Relaxed crystal structures

NaPrP2S6 (P21/c), relaxed in r2SCAN:
{"group": "P2_1/c", "cell": {"a": 11.769, "b": 7.469, "c": 11.222, "beta": 112.03}, "sites": [["Na", "4e", 0.1424, 0.1137, 0.3735], ["Pr", "4e", 0.3428, 0.6092, 0.5875], ["P", "4e", 0.1925, 0.6147, 0.2446], ["P", "4e", 0.3233, 0.1011, 0.7467], ["S", "4e", 0.0912, 0.5084, 0.3354], ["S", "4e", 0.1158, 0.6929, 0.0603], ["S", "4e", 0.2155, 0.211, 0.1294], ["S", "4e", 0.3033, 0.6854, 0.848], ["S", "4e", 0.4059, 0.1868, 0.9313], ["S", "4e", 0.4468, 0.5192, 0.1844]]}

CsTlP2S6 (Imm2), relaxed in r2SCAN:
{"group": "Imm2", "cell": {"a": 7.249, "b": 9.204, "c": 8.623}, "sites": [["Cs", "2b", 0, 0.5, 0.75], ["Tl", "2b", 0, 0.5, 0.2623], ["P", "4d", 0, 0.1615, 0.043], ["S", "2a", 0, 0, 0.2231], ["S", "2a", 0, 0, 0.8627], ["S", "8e", 0.2314, 0.2749, 0.0433]]}

TlGe2PTe4 (R3m), relaxed in r2SCAN:
{"group": "R3m", "cell": {"a": 4.159, "c": 46.18}, "sites": [["Tl", "3a", 0, 0, 0], ["Ge", "3a", 0, 0, 0.7589], ["Ge", "3a", 0, 0, 0.506], ["P", "3a", 0, 0, 0.2497], ["Te", "3a", 0, 0, 0.3942], ["Te", "3a", 0, 0, 0.1409], ["Te", "3a", 0, 0, 0.8856], ["Te", "3a", 0, 0, 0.6185]]}

TlGe2PTe4 (Cmmm), relaxed in r2SCAN:
{"group": "Cmmm", "cell": {"a": 12.107, "b": 8.697, "c": 4.217}, "sites": [["P", "2a", 0, 0, 0], ["Tl", "2b", 0.5, 0, 0], ["Ge", "4f", 0.25, 0.25, 0.5], ["Te", "4g", 0.2334, 0, 0], ["Te", "4j", 0, 0.2169, 0.5]]}

AgInP4S6 (P3), relaxed in r2SCAN:
{"group": "P3", "cell": {"a": 6.207, "c": 18.887}, "sites": [["In", "1a", 0, 0, 0], ["In", "1a", 0, 0, 0.3584], ["Ag", "1c", "2/3", "1/3", -0.0034], ["Ag", "1b", "1/3", "2/3", 0.3587], ["P", "1b", "1/3", "2/3", 0.0586], ["P", "1b", "1/3", "2/3", 0.9399], ["P", "1c", "2/3", "1/3", 0.2992], ["P", "1c", "2/3", "1/3", 0.418], ["P", "1c", "2/3", "1/3", 0.7362], ["P", "3d", 0.667, 0.1297, 0.6414], ["S", "3d", 0.314, 0.3433, 0.9097], ["S", "3d", 0.6545, 0.6808, 0.0886], ["S", "3d", 0.3446, 0.3172, 0.2691], ["S", "3d", 0.6834, 0.6557, 0.448]]}

Ge4SbPTe4 (R3m), relaxed in r2SCAN:
{"group": "R3m", "cell": {"a": 4.106, "c": 56.042}, "sites": [["Sb", "3a", 0, 0, 0], ["P", "3a", 0, 0, 0.6893], ["Ge", "3a", 0, 0, 0.3886], ["Ge", "3a", 0, 0, 0.7895], ["Ge", "3a", 0, 0, 0.1905], ["Ge", "3a", 0, 0, 0.5917], ["Te", "3a", 0, 0, 0.0816], ["Te", "3a", 0, 0, 0.4825], ["Te", "3a", 0, 0, 0.8833], ["Te", "3a", 0, 0, 0.2843]]}

BiSn4PTe4 (I4), relaxed in r2SCAN:
{"group": "I4", "cell": {"a": 9.907, "c": 6.373}, "sites": [["P", "2a", 0, 0, 0.02], ["Bi", "2a", 0, 0, 0.4389], ["Sn", "8c", 0.2729, 0.096, 0.9886], ["Te", "8c", 0.3015, 0.0954, 0.5199]]}

BiSn4PTe4 (Cm), relaxed in r2SCAN:
{"group": "Cm", "cell": {"a": 15.076, "b": 4.361, "c": 11.018, "beta": 120.77}, "sites": [["Bi", "2a", 0.017, 0, 0.998], ["P", "2a", 0.5914, 0, 0.9166], ["Sn", "2a", 0.1918, 0, 0.8131], ["Sn", "2a", 0.4169, 0, 0.6385], ["Sn", "2a", 0.5966, 0, 0.4079], ["Sn", "2a", 0.7863, 0, 0.1864], ["Te", "2a", 0.7833, 0, 0.7201], ["Te", "2a", -0.0154, 0, 0.5155], ["Te", "2a", 0.1922, 0, 0.3205], ["Te", "2a", 0.3894, 0, 0.1123]]}

BiSn4PTe4 (I4/m), relaxed in r2SCAN:
{"group": "I4/m", "cell": {"a": 9.9, "c": 6.253}, "sites": [["P", "2a", 0, 0, 0], ["Bi", "2b", 0, 0, 0.5], ["Sn", "8h", 0.2686, 0.0972, 0], ["Te", "8h", 0.3023, 0.0959, 0.5]]}

Sn4SbPTe4 (C2/m), relaxed in r2SCAN:
{"group": "C2/m", "cell": {"a": 14.669, "b": 4.358, "c": 10.863, "beta": 120.02}, "sites": [["Sb", "2a", 0, 0, 0], ["P", "2c", 0, 0, 0.5], ["Sn", "4i", 0.4184, 0, 0.5888], ["Sn", "4i", 0.1879, 0, 0.7683], ["Te", "4i", 0.6016, 0, 0.9057], ["Te", "4i", 0.8028, 0, 0.6965]]}

BiSn4PTe4 (C2/m), relaxed in r2SCAN:
{"group": "C2/m", "cell": {"a": 14.744, "b": 4.388, "c": 10.931, "beta": 119.97}, "sites": [["Bi", "2a", 0, 0, 0], ["P", "2c", 0, 0, 0.5], ["Sn", "4i", 0.4205, 0, 0.5909], ["Sn", "4i", 0.1881, 0, 0.7641], ["Te", "4i", 0.6048, 0, 0.904], ["Te", "4i", 0.8016, 0, 0.6924]]}

Pb2BiSn2PTe4 (Cm), relaxed in r2SCAN:
{"group": "Cm", "cell": {"a": 15.259, "b": 4.418, "c": 11.006, "beta": 119.94}, "sites": [["Bi", "2a", 0.017, 0, 0.998], ["P", "2a", 0.582, 0, 0.9049], ["Pb", "2a", 0.1927, 0, 0.8144], ["Sn", "2a", 0.4153, 0, 0.6413], ["Pb", "2a", 0.5974, 0, 0.4083], ["Sn", "2a", 0.7949, 0, 0.1957], ["Te", "2a", 0.7864, 0, 0.7114], ["Te", "2a", 0.9772, 0, 0.5015], ["Te", "2a", 0.1913, 0, 0.3011], ["Te", "2a", 0.3898, 0, 0.1039]]}

BiSn4PTe4 (R3m), relaxed in r2SCAN:
{"group": "R3m", "cell": {"a": 4.371, "c": 56.448}, "sites": [["Bi", "3a", 0, 0, 0], ["P", "3a", 0, 0, 0.6897], ["Sn", "3a", 0, 0, 0.3875], ["Sn", "3a", 0, 0, 0.7896], ["Sn", "3a", 0, 0, 0.1919], ["Sn", "3a", 0, 0, 0.5943], ["Te", "3a", 0, 0, 0.0844], ["Te", "3a", 0, 0, 0.4864], ["Te", "3a", 0, 0, 0.8884], ["Te", "3a", 0, 0, 0.2906]]}

BiSn4PTe4 (Pnma), relaxed in r2SCAN:
{"group": "Pnma", "cell": {"a": 12.272, "b": 4.299, "c": 24.484}, "sites": [["Bi", "4c", 0.131, 0.25, 0.0423], ["Sn", "4c", 0.1359, 0.25, 0.2204], ["Sn", "4c", 0.1272, 0.25, 0.4182], ["Sn", "4c", 0.1278, 0.25, 0.6172], ["Sn", "4c", 0.0955, 0.25, 0.8235], ["Te", "4c", 0.8697, 0.25, 0.0946], ["Te", "4c", 0.87, 0.25, 0.3003], ["Te", "4c", 0.8622, 0.25, 0.4983], ["Te", "4c", 0.8362, 0.25, 0.6975], ["P", "4c", 0.8429, 0.25, 0.8897]]}

BiSn4PTe4 (R3m), relaxed in r2SCAN:
{"group": "R3m", "cell": {"a": 4.378, "c": 55.635}, "sites": [["Bi", "3a", 0, 0, 0], ["P", "3a", 0, 0, 0.0971], ["Sn", "3a", 0, 0, 0.4053], ["Sn", "3a", 0, 0, 0.7883], ["Sn", "3a", 0, 0, 0.191], ["Sn", "3a", 0, 0, 0.5942], ["Te", "3a", 0, 0, 0.7005], ["Te", "3a", 0, 0, 0.4941], ["Te", "3a", 0, 0, 0.897], ["Te", "3a", 0, 0, 0.2994]]}
